Relaxed structures: Fm-3m LiF(100) on Fm-3m ThO2(111)

5 cells of LiF(100) on 3 of ThO2(111), with [001] along [10-1]; the film is strained by +3.6% and −0.4% in the plane and −0.8% along its normal. The learned potential PET-MAD placed the film on the substrate, for up to three pairs of terminations. DFT then relaxed up to 6 Å on each side of the interface, with the rest of the substrate held and the rest of the film rigid, and the same atoms of each slab alone.

The interface (45 F, 45 Li, 36 O and 18 Th atoms), relaxed in r2SCAN+rVV10:
144
Lattice="3.9524 0 0 -1.9762 10.2688 0 0 0 50.4" pbc="T T F"
O 3.948 0.001 7.355
O 1.972 3.424 7.355
O -0.005 6.847 7.355
Th 1.973 1.14 8.09
Th -0.003 4.563 8.09
Th 1.973 7.986 8.09
O -0.001 2.284 8.931
O 1.975 5.707 8.931
O -0.001 9.13 8.931
O 1.976 1.141 10.441
O 0 4.563 10.441
O 1.976 7.986 10.441
Th -0.002 2.282 11.259
Th 1.974 5.705 11.259
Th -0.002 9.128 11.259
O 0 0 12.076
O 1.976 3.423 12.076
O 0 6.846 12.076
O 0 2.282 13.69
O 1.976 5.705 13.69
O 0 9.128 13.69
Th 0 0 14.496
Th 1.976 3.423 14.496
Th 0 6.846 14.496
O 1.976 1.141 15.303
O 0 4.564 15.303
O 1.976 7.987 15.303
O 0 0 16.917
O 1.976 3.423 16.917
O 0 6.846 16.917
Th 1.976 1.141 17.724
Th 0 4.564 17.724
Th 1.976 7.987 17.724
O 0 2.282 18.53
O 1.976 5.705 18.53
O 0 9.128 18.53
O 1.976 1.141 20.147
O 0 4.551 20.148
O 1.976 7.989 20.146
Th 0 2.273 20.954
Th 1.976 5.706 20.951
Th 0 9.122 20.956
O 0 0.004 21.779
O 1.976 3.408 21.788
O 0 6.839 21.757
O 1.976 5.672 23.321
O -0.001 9.105 23.331
O 0 2.301 23.353
Th 1.977 3.434 24.131
Th 0 6.849 24.164
Th 1.976 10.25 24.169
O 1.976 1.084 24.902
O -0.001 4.59 24.941
O 1.975 7.942 24.905
F -0.001 7.22 26.789
F 1.975 10.066 26.83
Li -0.001 5.219 26.946
Li 1.975 7.369 26.862
Li -0.001 10.183 27.007
F 1.975 5.342 27.163
Li -0.002 1.605 27.476
F 1.975 1.651 27.528
F -0.001 3.429 27.473
Li 1.973 3.497 27.586
Li -0.001 7.566 29.003
F 1.975 7.629 28.965
F -0.001 9.617 29.04
F -0.001 5.59 29.235
Li 1.975 5.609 29.151
Li 1.975 9.619 29.159
F -0.001 1.379 29.351
Li 1.974 1.443 29.366
Li -0.002 3.596 29.367
F 1.975 3.557 29.41
Li -0.001 5.611 31.199
F 1.975 5.617 31.217
F -0.001 7.626 31.154
Li 1.975 7.604 31.195
Li -0.002 9.609 31.19
F 1.975 9.605 31.174
Li -0.002 1.417 31.254
F 1.975 1.397 31.26
F -0.001 3.516 31.274
Li 1.974 3.55 31.28
F -0.002 1.443 33.197
Li 1.975 1.443 33.197
Li -0.002 3.497 33.197
F 1.975 3.497 33.197
F -0.002 5.551 33.197
Li 1.975 5.551 33.197
Li -0.002 7.605 33.197
F 1.975 7.605 33.197
F -0.002 9.658 33.197
Li 1.975 9.658 33.197
Li -0.002 1.443 35.166
F 1.975 1.443 35.166
F -0.002 3.497 35.166
Li 1.975 3.497 35.166
Li -0.002 5.551 35.166
F 1.975 5.551 35.166
F -0.002 7.605 35.166
Li 1.975 7.605 35.166
Li -0.002 9.658 35.166
F 1.975 9.658 35.166
F -0.002 1.443 37.134
Li 1.975 1.443 37.134
Li -0.002 3.497 37.134
F 1.975 3.497 37.134
F -0.002 5.551 37.134
Li 1.975 5.551 37.134
Li -0.002 7.605 37.134
F 1.975 7.605 37.134
F -0.002 9.658 37.134
Li 1.975 9.658 37.134
Li -0.002 1.443 39.102
F 1.975 1.443 39.102
F -0.002 3.497 39.102
Li 1.975 3.497 39.102
Li -0.002 5.551 39.102
F 1.975 5.551 39.102
F -0.002 7.605 39.102
Li 1.975 7.605 39.102
Li -0.002 9.658 39.102
F 1.975 9.658 39.102
F 0 1.442 41.073
Li 1.979 1.446 41.085
Li 0.003 3.5 41.085
F 1.976 3.496 41.073
F 0 5.55 41.073
Li 1.979 5.554 41.085
Li 0.003 7.608 41.085
F 1.976 7.604 41.073
F 0 9.657 41.073
Li 1.979 9.661 41.085
Li 0.001 1.442 43.003
Li 1.977 3.496 43.003
Li 0.001 5.55 43.003
Li 1.977 7.604 43.003
Li 0.001 9.657 43.003
F 1.978 1.443 43.083
F 0.001 3.497 43.083
F 1.978 5.551 43.083
F 0.001 7.605 43.083
F 1.978 9.658 43.083

The strained slab of Fm-3m LiF(100) alone (45 F and 45 Li atoms), relaxed in r2SCAN+rVV10:
90
Lattice="3.9524 0 0 -1.9762 10.2688 0 0 0 30.24" pbc="T T F"
F 1.977 1.414 7.218
F 0.001 3.465 7.219
F 1.977 5.519 7.218
F 0.001 7.574 7.217
F 1.977 9.629 7.217
Li -0.001 1.411 7.276
Li 1.976 3.461 7.279
Li 0.001 5.514 7.279
Li 1.978 7.569 7.277
Li 0.001 9.623 7.276
F 0 1.412 9.214
Li 1.978 1.409 9.201
Li 0 3.461 9.201
F 1.977 3.465 9.215
F 0 5.521 9.215
Li 1.976 5.52 9.2
Li -0.001 7.573 9.199
F 1.977 7.574 9.214
F 0 9.628 9.213
Li 1.975 9.629 9.197
Li -0.002 1.413 11.182
F 1.976 1.411 11.179
F -0.001 3.465 11.18
Li 1.974 3.467 11.182
Li -0.004 5.523 11.181
F 1.976 5.521 11.18
F -0.001 7.574 11.179
Li 1.974 7.575 11.182
Li -0.002 9.628 11.182
F 1.975 9.627 11.179
F -0.002 1.413 13.153
Li 1.974 1.413 13.153
Li -0.002 3.467 13.153
F 1.974 3.467 13.153
F -0.002 5.521 13.153
Li 1.974 5.521 13.153
Li -0.002 7.575 13.153
F 1.974 7.575 13.153
F -0.002 9.628 13.153
Li 1.974 9.628 13.153
Li -0.002 1.413 15.122
F 1.974 1.413 15.122
F -0.002 3.467 15.122
Li 1.974 3.467 15.122
Li -0.002 5.521 15.122
F 1.974 5.521 15.122
F -0.002 7.575 15.122
Li 1.974 7.575 15.122
Li -0.002 9.628 15.122
F 1.974 9.628 15.122
F -0.002 1.413 17.09
Li 1.974 1.413 17.09
Li -0.002 3.467 17.09
F 1.974 3.467 17.09
F -0.002 5.521 17.09
Li 1.974 5.521 17.09
Li -0.002 7.575 17.09
F 1.974 7.575 17.09
F -0.002 9.628 17.09
Li 1.974 9.628 17.09
Li -0.002 1.413 19.058
F 1.974 1.413 19.058
F -0.002 3.467 19.058
Li 1.974 3.467 19.058
Li -0.002 5.521 19.058
F 1.974 5.521 19.058
F -0.002 7.575 19.058
Li 1.974 7.575 19.058
Li -0.002 9.628 19.058
F 1.974 9.628 19.058
F 0 1.412 21.029
Li 1.979 1.416 21.041
Li 0.002 3.47 21.041
F 1.976 3.466 21.029
F 0 5.52 21.029
Li 1.979 5.524 21.041
Li 0.002 7.577 21.041
F 1.976 7.573 21.029
F 0 9.627 21.029
Li 1.979 9.631 21.041
Li 0 1.412 22.959
F 1.977 1.413 23.039
F 0.001 3.467 23.039
Li 1.977 3.466 22.959
Li 0 5.52 22.959
F 1.977 5.521 23.039
F 0.001 7.575 23.039
Li 1.977 7.573 22.959
Li 0 9.627 22.959
F 1.977 9.628 23.039
